Relaxed surfaces of BaSiAg2Se3S (Cm)

Miller indices refer to the conventional cell with roughly a = 8.2 Å, b = 9.9 Å, c = 6.4 Å, beta = 129.7°. A slab's termination, or an adsorbate's site, needn't be the most stable one. Unless it was free, the lattice is the bulk crystal's, which may come from another functional.

A (20-1) slab (6 Ag, 3 Ba, 3 S, 9 Se and 3 Si atoms), relaxed in r2SCAN+rVV10 with the first 10 atoms held:
24
Lattice="6.9864 0 0 -0.0753 6.986 0 0 0 28.0567" pbc="T T F"
Ag 3.586 0.001 11.986
Ag -0.037 3.585 11.986
Se 2.206 2.23 12.729
S 4.783 4.835 12.702
Si 3.565 3.603 13.928
Ba 0.026 0.026 13.962
Se 4.889 2.269 15.209
Se 2.216 4.913 15.209
Ag 3.532 0.132 16.071
Ag 0.093 3.533 16.071
Se 5.586 5.791 8.502
S 1.463 1.327 8.685
Ag 3.516 0.062 8.862
Si 0.094 0.094 9.735
Ba 3.501 3.538 9.986
Se 5.74 1.389 11.094
Se 1.279 5.703 11.092
S 1.342 1.384 16.77
Se 5.742 5.747 16.894
Ba 3.471 3.532 17.939
Si 0.184 0.176 18.121
Ag 3.743 0.134 19.124
Se 5.813 1.533 19.344
Se 1.517 5.868 19.363

A (010) slab (6 Ag, 3 Ba, 3 S, 9 Se and 3 Si atoms), relaxed in r2SCAN+rVV10 with the first 10 atoms held:
24
Lattice="6.3478 0 0 1.1731 6.3247 0 0 0 30.5704" pbc="T T F"
Ag 3.12 0.038 12.737
Ag 6.88 3.201 12.867
Se 2.98 4.133 13.405
Se 3.111 1.002 15.285
Si 3.818 3.163 15.285
S 5.933 3.34 15.285
Ba 7.466 6.276 15.285
Se 2.98 4.133 17.165
Ag 6.88 3.201 17.704
Ag 3.12 0.038 17.833
Se 5.791 1.116 8.327
Ag 4.795 6.291 8.624
Se 6.811 4.143 10.221
Si 7.469 6.308 10.226
S 2.083 0.049 10.421
Ba 3.665 3.055 10.39
Se 5.551 0.962 12.168
Se 5.551 0.962 18.402
S 2.083 0.049 20.149
Ba 3.665 3.055 20.181
Se 6.811 4.143 20.35
Si 7.469 6.308 20.345
Ag 4.795 6.291 21.946
Se 5.791 1.116 22.243

A (20-1) slab (6 Ag, 3 Ba, 3 S, 9 Se and 3 Si atoms), relaxed in r2SCAN+rVV10 with the first 8 atoms held:
24
Lattice="6.9864 0 0 -0.0753 6.986 0 0 0 27.1945" pbc="T T F"
Ag 3.586 0.001 11.986
Ag -0.037 3.585 11.986
Se 2.206 2.23 12.729
S 4.783 4.835 12.702
Si 3.565 3.603 13.928
Ba 0.026 0.026 13.962
Se 4.889 2.269 15.209
Se 2.216 4.913 15.209
Se 5.662 5.724 8.305
S 1.408 1.423 8.516
Ag 3.531 0.047 9.086
Ag 0.009 3.531 9.086
Si 0.101 0.102 9.563
Ba 3.509 3.547 10.062
Se 5.711 1.367 10.898
Se 1.305 5.726 10.898
S 1.481 1.497 16.156
Ag 6.928 3.619 16.483
Ag 3.544 6.967 16.483
Se 5.93 5.994 17.012
Si 0.549 0.555 17.855
Ba 3.286 3.322 18.054
Se 6.59 2.314 18.914
Se 2.243 6.615 18.914

A (021) slab (8 Ag, 4 Ba, 4 S, 12 Se and 4 Si atoms), relaxed in r2SCAN+rVV10 with the first 12 atoms held:
32
Lattice="6.9864 0 0 0.0775 8.1715 0 0 0 28.9377" pbc="T T F"
Ag 7.002 2.14 12.664
Ba 3.443 4.116 12.67
Ag 6.949 6.227 12.755
Si 3.565 8.169 12.755
S 4.783 6.955 13.998
Se 2.138 1.291 14.052
Se 5.623 2.905 14.886
Se 1.319 5.385 14.901
Ba 6.859 0.064 16.163
Ag 3.379 2.174 16.248
Si 6.981 4.117 16.247
Ag 3.51 6.259 16.157
Se 5.714 2.731 7.789
Se 1.303 5.427 7.761
Si 0.056 4.055 9.065
Ba 0.001 0.037 9.263
Ag 3.614 2.698 9.295
Ag 3.355 5.551 9.285
S 1.338 2.859 10.356
Se 5.67 5.35 10.437
Se 4.808 1.272 11.408
Se 2.183 6.95 11.423
S 1.238 2.905 17.469
Se 5.628 5.414 17.542
Se 4.773 1.353 18.514
Se 2.046 7.077 18.498
Ag 0.174 1.595 19.547
Ba 3.343 4.202 19.603
Ag 6.694 6.959 19.652
Si 3.394 0.088 19.911
S 4.619 6.875 21.006
Se 2.157 1.493 21.186

A (11-1) slab (12 Ag, 6 Ba, 6 S, 18 Se and 6 Si atoms), relaxed in r2SCAN+rVV10 with the first 22 atoms held:
48
Lattice="6.9864 0 0 0.1528 10.6996 0 0 0 31.8052" pbc="T T F"
Se 5.708 3.179 12.437
Se 2.291 8.529 12.437
Ba 3.443 0.872 13.235
Ba 7.012 6.221 13.235
Se 2.206 3.857 14.122
Se 5.776 9.207 14.122
Ag 6.949 2.414 14.677
Ag 3.532 7.764 14.677
Se 1.319 0.376 15.753
Se 4.889 5.726 15.753
Si 3.565 3.886 15.945
Si 0.148 9.236 15.945
S 4.783 2.155 16.094
S 1.367 7.504 16.094
Ag 3.51 0.218 17.275
Ag 0.093 5.568 17.275
Se 2.216 4.019 17.772
Se 5.785 9.369 17.772
Ba 6.937 1.711 18.57
Ba 3.52 7.061 18.57
Se 5.7 4.697 19.457
Se 2.284 10.047 19.457
Ba 0.061 0.129 8.416
Se 5.754 3.085 8.712
Se 2.278 8.399 8.702
Ag 0.206 7.353 9.829
Ag 3.556 2.465 9.896
Se 1.432 4.967 10.37
Se 4.856 10.347 10.425
Si 0.074 3.172 10.575
Si 3.618 8.416 10.551
S 1.407 1.479 10.738
S 4.949 6.781 10.715
Ag 3.629 4.715 11.781
Ag 7.026 9.713 11.766
Ag 3.436 3.521 20.119
Ag 7.109 8.646 20.214
Se 4.909 1.064 21.124
S 1.258 2.879 21.28
Si 7.046 4.665 21.337
Se 1.447 6.457 21.275
S 4.862 8.205 21.315
Si 3.66 9.932 21.307
Ag 0.219 0.303 21.997
Ag 3.823 5.885 22.062
Se 5.741 4.604 23.205
Se 2.425 10.092 23.215
Ba 3.325 2.456 23.437
